Relaxed point defects in CrTi2N3 (C2/m)

Each is one defect in a periodic cell, named by the atoms that it adds and removes. Nearby atoms may have rearranged, and its site needn't be the most stable one. Unless it was free, the lattice is the bulk crystal's, which may come from another functional.

One interstitial H atom (Cr12HN36Ti24, net moment 0.6 μB), relaxed in r2SCAN with the lattice free:
73
Lattice="-7.7388 4.4561 -0.0042 -7.7292 13.3846 -0.0109 -6.8851 -0.0002 -9.73" pbc="T T T"
Ti -14.618 8.924 -9.705
N -11.165 5.968 -8.556
N -13.759 7.432 -8.579
N -16.355 8.925 -8.551
N -13.75 10.431 -8.556
N -18.903 16.332 -8.553
N -8.592 1.509 -8.533
N -11.204 8.922 -8.534
N -16.323 11.869 -8.542
N -13.782 13.378 -8.539
Ti -12.944 6.055 -7.453
Ti -10.244 4.453 -7.351
Ti -7.758 2.954 -7.291
Ti -10.329 7.4 -7.304
Ti -12.888 8.924 -7.304
Ti -15.481 10.436 -7.3
Ti -12.906 11.816 -7.343
Ti -15.473 13.389 -7.311
Ti -18.057 14.895 -7.317
N -9.462 5.97 -6.071
N -12.044 7.367 -6.079
N -14.586 8.907 -6.084
N -12.048 10.439 -6.071
N -14.63 11.862 -6.078
N -17.168 13.377 -6.091
N -14.609 14.868 -6.086
N -17.211 16.329 -6.076
N -19.724 17.787 -6.119
H -4.692 0.797 -5.711
Cr -6.009 2.949 -4.88
Ti -8.596 4.452 -4.873
Cr -8.58 7.446 -4.879
Ti -11.196 8.925 -4.904
Cr -13.755 10.392 -4.88
Cr -16.334 14.873 -4.898
Cr -11.031 6.017 -4.756
Cr -11.149 11.894 -4.847
Ti -13.893 13.309 -4.782
N -5.143 1.482 -3.692
N -5.182 4.451 -3.665
N -7.723 5.972 -3.668
N -10.281 7.444 -3.657
N -10.299 10.429 -3.673
N -12.886 11.857 -3.68
N -10.322 13.376 -3.666
N -15.454 16.321 -3.682
N -7.791 8.922 -3.648
Ti -6.872 4.453 -2.452
Ti -9.446 8.909 -2.456
Ti -12.035 13.384 -2.468
Ti -4.304 2.942 -2.439
Ti -9.457 5.948 -2.435
Ti -6.865 7.4 -2.417
Ti -12.044 10.437 -2.445
Ti -9.452 11.896 -2.441
Ti -14.589 14.907 -2.433
N -3.453 1.512 -1.207
N -8.569 4.457 -1.213
N -6.03 5.963 -1.202
N -8.614 7.405 -1.203
N -11.15 8.918 -1.225
N -8.611 10.434 -1.218
N -11.184 11.869 -1.221
N -13.722 13.381 -1.224
N -13.762 16.332 -1.212
Cr -2.582 2.979 -0.006
Ti -5.157 4.45 -0.017
Cr -7.743 5.93 -0.019
Cr -5.14 7.444 -0.031
Cr -10.318 10.414 -0.024
Cr -7.739 11.908 -0.023
Ti -10.316 13.379 -0.015
Cr -12.886 14.866 -0.021
